Relaxed crystal structures

Sr16CdCo7Te8O48 (P-1), relaxed in r2SCAN+U:
{"group": "P-1", "cell": {"a": 11.28, "b": 11.297, "c": 11.298, "alpha": 60.13, "beta": 60.37, "gamma": 60.06}, "sites": [["Sr", "2i", 0.1225, 0.6331, 0.6267], ["Sr", "2i", 0.1243, 0.1382, 0.6215], ["Sr", "2i", 0.125, 0.1156, 0.1286], ["Sr", "2i", 0.1265, 0.6115, 0.1263], ["Sr", "2i", 0.3753, 0.3642, 0.8746], ["Sr", "2i", 0.3768, 0.3856, 0.3712], ["Sr", "2i", 0.3774, 0.8845, 0.3736], ["Sr", "2i", 0.3822, 0.8647, 0.8679], ["Cd", "1a", 0, 0, 0], ["Co", "1b", 0, 0, 0.5], ["Co", "1c", 0, 0.5, 0], ["Co", "1d", 0.5, 0, 0], ["Co", "1e", 0.5, 0.5, 0], ["Co", "1f", 0.5, 0, 0.5], ["Co", "1g", 0, 0.5, 0.5], ["Co", "1h", 0.5, 0.5, 0.5], ["Te", "2i", 0.2499, 0.2497, 0.2499], ["Te", "2i", 0.2509, 0.2532, 0.7474], ["Te", "2i", 0.2518, 0.7486, 0.7467], ["Te", "2i", 0.2534, 0.7483, 0.2508], ["O", "2i", 0.1011, 0.1699, 0.8591], ["O", "2i", 0.1051, 0.657, 0.8683], ["O", "2i", 0.1059, 0.875, 0.3622], ["O", "2i", 0.1072, 0.3719, 0.3663], ["O", "2i", 0.1267, 0.6368, 0.3398], ["O", "2i", 0.1282, 0.1331, 0.3449], ["O", "2i", 0.1329, 0.9, 0.8284], ["O", "2i", 0.1338, 0.3994, 0.8398], ["O", "2i", 0.1563, 0.3715, 0.1047], ["O", "2i", 0.1611, 0.3727, 0.5982], ["O", "2i", 0.1607, 0.8593, 0.599], ["O", "2i", 0.1729, 0.8708, 0.0982], ["O", "2i", 0.3389, 0.6251, 0.4018], ["O", "2i", 0.3398, 0.1323, 0.8972], ["O", "2i", 0.3416, 0.6385, 0.8957], ["O", "2i", 0.3447, 0.1281, 0.3943], ["O", "2i", 0.3671, 0.105, 0.6576], ["O", "2i", 0.3712, 0.3668, 0.1551], ["O", "2i", 0.3724, 0.5985, 0.6611], ["O", "2i", 0.379, 0.8606, 0.1611], ["O", "2i", 0.3921, 0.1271, 0.1342], ["O", "2i", 0.3976, 0.6212, 0.1389], ["O", "2i", 0.3978, 0.8415, 0.6276], ["O", "2i", 0.3996, 0.3407, 0.6326]]}

Sr16Co7GeTe8O48 (P-1), relaxed in r2SCAN+U:
{"group": "P-1", "cell": {"a": 11.281, "b": 11.285, "c": 11.3, "alpha": 60.06, "beta": 60.34, "gamma": 60.03}, "sites": [["Sr", "2i", 0.1211, 0.6339, 0.6292], ["Sr", "2i", 0.1228, 0.1164, 0.1269], ["Sr", "2i", 0.1238, 0.1351, 0.625], ["Sr", "2i", 0.1245, 0.6146, 0.1271], ["Sr", "2i", 0.3747, 0.383, 0.3723], ["Sr", "2i", 0.3759, 0.365, 0.876], ["Sr", "2i", 0.3764, 0.886, 0.3725], ["Sr", "2i", 0.3782, 0.8654, 0.8737], ["Co", "1a", 0, 0, 0], ["Co", "1b", 0, 0, 0.5], ["Co", "1c", 0, 0.5, 0], ["Co", "1d", 0.5, 0, 0], ["Co", "1e", 0.5, 0.5, 0], ["Co", "1f", 0.5, 0, 0.5], ["Co", "1g", 0, 0.5, 0.5], ["Ge", "1h", 0.5, 0.5, 0.5], ["Te", "2i", 0.2478, 0.2482, 0.7521], ["Te", "2i", 0.2479, 0.7521, 0.2482], ["Te", "2i", 0.2488, 0.7523, 0.7512], ["Te", "2i", 0.2497, 0.2498, 0.2499], ["O", "2i", 0.1023, 0.1571, 0.8663], ["O", "2i", 0.1033, 0.8764, 0.3632], ["O", "2i", 0.104, 0.6573, 0.8673], ["O", "2i", 0.1064, 0.3731, 0.3651], ["O", "2i", 0.1252, 0.6355, 0.3414], ["O", "2i", 0.1272, 0.1341, 0.3426], ["O", "2i", 0.1277, 0.3963, 0.843], ["O", "2i", 0.1278, 0.8992, 0.8406], ["O", "2i", 0.1584, 0.3671, 0.6022], ["O", "2i", 0.158, 0.3725, 0.103], ["O", "2i", 0.1594, 0.8656, 0.6015], ["O", "2i", 0.1599, 0.874, 0.0993], ["O", "2i", 0.3384, 0.629, 0.3973], ["O", "2i", 0.3403, 0.1316, 0.8995], ["O", "2i", 0.3408, 0.636, 0.899], ["O", "2i", 0.3417, 0.1276, 0.3963], ["O", "2i", 0.3702, 0.103, 0.6578], ["O", "2i", 0.3711, 0.6045, 0.6596], ["O", "2i", 0.3716, 0.3664, 0.1563], ["O", "2i", 0.3735, 0.8655, 0.1572], ["O", "2i", 0.3935, 0.3424, 0.6365], ["O", "2i", 0.3938, 0.1272, 0.1344], ["O", "2i", 0.394, 0.6258, 0.1354], ["O", "2i", 0.3963, 0.8438, 0.6334]]}

Sr16AgCo7Te8O48 (P-1), relaxed in r2SCAN+U:
{"group": "P-1", "cell": {"a": 11.227, "b": 11.265, "c": 11.305, "alpha": 60.21, "beta": 60.31, "gamma": 89.77}, "sites": [["Ag", "1a", 0, 0, 0], ["Sr", "2i", 0.1215, 0.3732, 0.2589], ["Sr", "2i", 0.1208, 0.8725, 0.2455], ["Sr", "2i", 0.1254, 0.3775, 0.7609], ["Sr", "2i", 0.1293, 0.8778, 0.7363], ["Sr", "2i", 0.3753, 0.6287, 0.7577], ["Sr", "2i", 0.3764, 0.1241, 0.24], ["Sr", "2i", 0.3784, 0.6289, 0.2564], ["Sr", "2i", 0.3801, 0.1331, 0.7312], ["Co", "1b", 0, 0, 0.5], ["Co", "1c", 0, 0.5, 0], ["Co", "1d", 0.5, 0, 0], ["Co", "1e", 0.5, 0.5, 0], ["Co", "1f", 0.5, 0, 0.5], ["Co", "1g", 0, 0.5, 0.5], ["Co", "1h", 0.5, 0.5, 0.5], ["Te", "2i", 0.2504, 0.2511, 0.0009], ["Te", "2i", 0.2501, 0.7506, 0.4995], ["Te", "2i", 0.2509, 0.7497, 0.0005], ["Te", "2i", 0.2549, 0.2579, 0.4886], ["O", "2i", 0.0972, 0.1394, 0.0293], ["O", "2i", 0.1051, 0.6417, 0.2363], ["O", "2i", 0.1078, 0.1361, 0.5173], ["O", "2i", 0.1108, 0.6351, 0.7372], ["O", "2i", 0.1229, 0.6604, 0.9788], ["O", "2i", 0.1265, 0.6555, 0.4793], ["O", "2i", 0.1321, 0.157, 0.2379], ["O", "2i", 0.1393, 0.1769, 0.7177], ["O", "2i", 0.1565, 0.8964, 0.4777], ["O", "2i", 0.1595, 0.4002, 0.9737], ["O", "2i", 0.1638, 0.4066, 0.4499], ["O", "2i", 0.171, 0.9065, 0.9686], ["O", "2i", 0.3373, 0.5991, 0.0264], ["O", "2i", 0.3396, 0.1012, 0.0286], ["O", "2i", 0.3451, 0.6056, 0.5209], ["O", "2i", 0.346, 0.1079, 0.5255], ["O", "2i", 0.3641, 0.341, 0.7643], ["O", "2i", 0.3733, 0.8453, 0.5213], ["O", "2i", 0.3752, 0.3415, 0.2548], ["O", "2i", 0.3781, 0.841, 0.021], ["O", "2i", 0.3914, 0.866, 0.2624], ["O", "2i", 0.3922, 0.8627, 0.7629], ["O", "2i", 0.3989, 0.365, 0.9752], ["O", "2i", 0.4027, 0.3776, 0.4614]]}

Sr16HgCo7Te8O48 (P-1), relaxed in r2SCAN+U:
{"group": "P-1", "cell": {"a": 11.291, "b": 11.314, "c": 11.315, "alpha": 60.17, "beta": 60.1, "gamma": 60.42}, "sites": [["Sr", "2i", 0.1219, 0.6272, 0.6332], ["Sr", "2i", 0.1234, 0.6194, 0.1426], ["Sr", "2i", 0.1249, 0.1288, 0.115], ["Sr", "2i", 0.1287, 0.1256, 0.6102], ["Sr", "2i", 0.3749, 0.8759, 0.3638], ["Sr", "2i", 0.377, 0.3707, 0.3861], ["Sr", "2i", 0.3773, 0.3736, 0.8851], ["Sr", "2i", 0.3831, 0.8641, 0.8669], ["Hg", "1a", 0, 0, 0], ["Co", "1b", 0, 0, 0.5], ["Co", "1c", 0, 0.5, 0], ["Co", "1d", 0.5, 0, 0], ["Co", "1e", 0.5, 0.5, 0], ["Co", "1f", 0.5, 0, 0.5], ["Co", "1g", 0, 0.5, 0.5], ["Co", "1h", 0.5, 0.5, 0.5], ["Te", "2i", 0.25, 0.2496, 0.2497], ["Te", "2i", 0.2514, 0.7461, 0.2553], ["Te", "2i", 0.2527, 0.7449, 0.7483], ["Te", "2i", 0.2551, 0.2511, 0.7476], ["O", "2i", 0.0986, 0.8552, 0.1769], ["O", "2i", 0.1047, 0.8695, 0.6584], ["O", "2i", 0.1065, 0.3603, 0.876], ["O", "2i", 0.1092, 0.3661, 0.3719], ["O", "2i", 0.1261, 0.3384, 0.6388], ["O", "2i", 0.128, 0.3453, 0.1337], ["O", "2i", 0.1357, 0.8204, 0.9036], ["O", "2i", 0.1367, 0.8391, 0.4007], ["O", "2i", 0.1552, 0.1056, 0.3719], ["O", "2i", 0.1617, 0.5965, 0.3774], ["O", "2i", 0.1617, 0.5973, 0.8564], ["O", "2i", 0.18, 0.095, 0.8706], ["O", "2i", 0.3377, 0.4034, 0.6243], ["O", "2i", 0.3392, 0.8966, 0.1313], ["O", "2i", 0.3417, 0.8946, 0.6412], ["O", "2i", 0.3462, 0.3925, 0.1279], ["O", "2i", 0.3647, 0.6563, 0.107], ["O", "2i", 0.3715, 0.1543, 0.3667], ["O", "2i", 0.3723, 0.6624, 0.5965], ["O", "2i", 0.382, 0.1628, 0.8582], ["O", "2i", 0.3911, 0.1335, 0.1275], ["O", "2i", 0.3991, 0.1406, 0.6193], ["O", "2i", 0.3998, 0.6243, 0.8401], ["O", "2i", 0.4016, 0.6321, 0.3397]]}

Sr16CuCo7Te8O48 (P-1), relaxed in r2SCAN+U:
{"group": "P-1", "cell": {"a": 11.21, "b": 11.22, "c": 11.241, "alpha": 119.24, "beta": 90.85, "gamma": 119.64}, "sites": [["Sr", "2i", 0.114, 0.2405, 0.3732], ["Sr", "2i", 0.1142, 0.7388, 0.8721], ["Sr", "2i", 0.1337, 0.7574, 0.3719], ["Sr", "2i", 0.1348, 0.259, 0.8769], ["Sr", "2i", 0.3653, 0.2423, 0.124], ["Sr", "2i", 0.3671, 0.7441, 0.6288], ["Sr", "2i", 0.3823, 0.7608, 0.1266], ["Sr", "2i", 0.3827, 0.2591, 0.6256], ["Cu", "1a", 0, 0, 0], ["Co", "1b", 0, 0, 0.5], ["Co", "1c", 0, 0.5, 0], ["Co", "1d", 0.5, 0, 0], ["Co", "1e", 0.5, 0.5, 0], ["Co", "1f", 0.5, 0, 0.5], ["Co", "1g", 0, 0.5, 0.5], ["Co", "1h", 0.5, 0.5, 0.5], ["Te", "2i", 0.2472, 0.0013, 0.2481], ["Te", "2i", 0.2501, 0.5003, 0.7507], ["Te", "2i", 0.2507, 0.0002, 0.7489], ["Te", "2i", 0.2522, 0.5035, 0.2523], ["O", "2i", 0.1019, 0.9791, 0.3402], ["O", "2i", 0.1045, 0.4788, 0.8434], ["O", "2i", 0.126, 0.0188, 0.8621], ["O", "2i", 0.1267, 0.5217, 0.3655], ["O", "2i", 0.1284, 0.9745, 0.0956], ["O", "2i", 0.1287, 0.9681, 0.5983], ["O", "2i", 0.1305, 0.4743, 0.1036], ["O", "2i", 0.1334, 0.4747, 0.6014], ["O", "2i", 0.1355, 0.762, 0.6564], ["O", "2i", 0.1371, 0.2664, 0.1591], ["O", "2i", 0.1514, 0.7632, 0.1328], ["O", "2i", 0.1548, 0.2621, 0.6375], ["O", "2i", 0.3414, 0.2385, 0.3607], ["O", "2i", 0.3444, 0.7385, 0.8641], ["O", "2i", 0.3642, 0.0249, 0.3957], ["O", "2i", 0.3652, 0.2383, 0.8426], ["O", "2i", 0.3664, 0.7411, 0.3445], ["O", "2i", 0.3667, 0.5269, 0.9007], ["O", "2i", 0.375, 0.0321, 0.8974], ["O", "2i", 0.3764, 0.5375, 0.4027], ["O", "2i", 0.3758, 0.9814, 0.6357], ["O", "2i", 0.3769, 0.4841, 0.1384], ["O", "2i", 0.3915, 0.0229, 0.1544], ["O", "2i", 0.3959, 0.5224, 0.6583]]}

Sr16Co7MnTe8O48 (P-1), relaxed in r2SCAN+U:
{"group": "P-1", "cell": {"a": 11.261, "b": 11.263, "c": 11.278, "alpha": 60.3, "beta": 60.07, "gamma": 60.03}, "sites": [["Sr", "2i", 0.1154, 0.6244, 0.6271], ["Sr", "2i", 0.1166, 0.1235, 0.1271], ["Sr", "2i", 0.1328, 0.1241, 0.6264], ["Sr", "2i", 0.1328, 0.6234, 0.1265], ["Sr", "2i", 0.3661, 0.376, 0.8755], ["Sr", "2i", 0.3667, 0.8784, 0.3719], ["Sr", "2i", 0.3828, 0.3759, 0.3729], ["Sr", "2i", 0.383, 0.8767, 0.8733], ["Co", "1a", 0, 0, 0], ["Co", "1b", 0, 0, 0.5], ["Co", "1c", 0, 0.5, 0], ["Co", "1d", 0.5, 0, 0], ["Co", "1e", 0.5, 0.5, 0], ["Co", "1f", 0.5, 0, 0.5], ["Co", "1g", 0, 0.5, 0.5], ["Mn", "1h", 0.5, 0.5, 0.5], ["Te", "2i", 0.2491, 0.2496, 0.7508], ["Te", "2i", 0.2494, 0.7511, 0.7503], ["Te", "2i", 0.25, 0.25, 0.2501], ["Te", "2i", 0.2495, 0.7505, 0.249], ["O", "2i", 0.1028, 0.371, 0.6581], ["O", "2i", 0.1025, 0.8723, 0.158], ["O", "2i", 0.1253, 0.8961, 0.6355], ["O", "2i", 0.1274, 0.3418, 0.3971], ["O", "2i", 0.1273, 0.3944, 0.1341], ["O", "2i", 0.1268, 0.8409, 0.8987], ["O", "2i", 0.1322, 0.3408, 0.8988], ["O", "2i", 0.1332, 0.1281, 0.3431], ["O", "2i", 0.1339, 0.6277, 0.8423], ["O", "2i", 0.1346, 0.8413, 0.3973], ["O", "2i", 0.1563, 0.6049, 0.366], ["O", "2i", 0.1567, 0.104, 0.8662], ["O", "2i", 0.3415, 0.3947, 0.6362], ["O", "2i", 0.3431, 0.8959, 0.1326], ["O", "2i", 0.3647, 0.6593, 0.1012], ["O", "2i", 0.3653, 0.8741, 0.6582], ["O", "2i", 0.3663, 0.1589, 0.6025], ["O", "2i", 0.3666, 0.3721, 0.1568], ["O", "2i", 0.3716, 0.6615, 0.6024], ["O", "2i", 0.3729, 0.1057, 0.3658], ["O", "2i", 0.3726, 0.1578, 0.1034], ["O", "2i", 0.3736, 0.6054, 0.8649], ["O", "2i", 0.3959, 0.1286, 0.8427], ["O", "2i", 0.396, 0.6294, 0.34]]}

Sr16Co7SnTe8O48 (P-1), relaxed in r2SCAN+U:
{"group": "P-1", "cell": {"a": 11.313, "b": 11.321, "c": 11.329, "alpha": 90.27, "beta": 119.68, "gamma": 119.92}, "sites": [["Sr", "2i", 0.2349, 0.1089, 0.3722], ["Sr", "2i", 0.2357, 0.36, 0.1182], ["Sr", "2i", 0.2378, 0.615, 0.874], ["Sr", "2i", 0.2391, 0.8634, 0.625], ["Sr", "2i", 0.2523, 0.6374, 0.3673], ["Sr", "2i", 0.255, 0.3826, 0.63], ["Sr", "2i", 0.256, 0.1335, 0.8722], ["Sr", "2i", 0.2624, 0.8861, 0.1288], ["Co", "1a", 0, 0, 0], ["Co", "1b", 0, 0, 0.5], ["Co", "1c", 0, 0.5, 0], ["Co", "1d", 0.5, 0, 0], ["Co", "1e", 0.5, 0.5, 0], ["Co", "1f", 0.5, 0, 0.5], ["Co", "1g", 0, 0.5, 0.5], ["Sn", "1h", 0.5, 0.5, 0.5], ["Te", "2i", 0.0003, 0.2502, 0.7502], ["Te", "2i", 0.005, 0.7529, 0.753], ["Te", "2i", 0.4985, 0.7519, 0.7518], ["Te", "2i", 0.4997, 0.2474, 0.7528], ["O", "2i", 0.0188, 0.6271, 0.3652], ["O", "2i", 0.0204, 0.1273, 0.8656], ["O", "2i", 0.0271, 0.3675, 0.3982], ["O", "2i", 0.0274, 0.3718, 0.8945], ["O", "2i", 0.0274, 0.8706, 0.3953], ["O", "2i", 0.0281, 0.3968, 0.158], ["O", "2i", 0.0304, 0.899, 0.6591], ["O", "2i", 0.0309, 0.8709, 0.9016], ["O", "2i", 0.235, 0.3365, 0.363], ["O", "2i", 0.2384, 0.3664, 0.846], ["O", "2i", 0.2377, 0.8669, 0.344], ["O", "2i", 0.2408, 0.8411, 0.8679], ["O", "2i", 0.2592, 0.6369, 0.6602], ["O", "2i", 0.2601, 0.658, 0.1296], ["O", "2i", 0.2608, 0.1564, 0.6313], ["O", "2i", 0.2629, 0.1369, 0.1597], ["O", "2i", 0.4596, 0.6271, 0.598], ["O", "2i", 0.4638, 0.1251, 0.0975], ["O", "2i", 0.4709, 0.0979, 0.8388], ["O", "2i", 0.4707, 0.6003, 0.3348], ["O", "2i", 0.4782, 0.1372, 0.6021], ["O", "2i", 0.4793, 0.639, 0.0995], ["O", "2i", 0.4797, 0.8777, 0.6373], ["O", "2i", 0.4807, 0.3759, 0.1373]]}
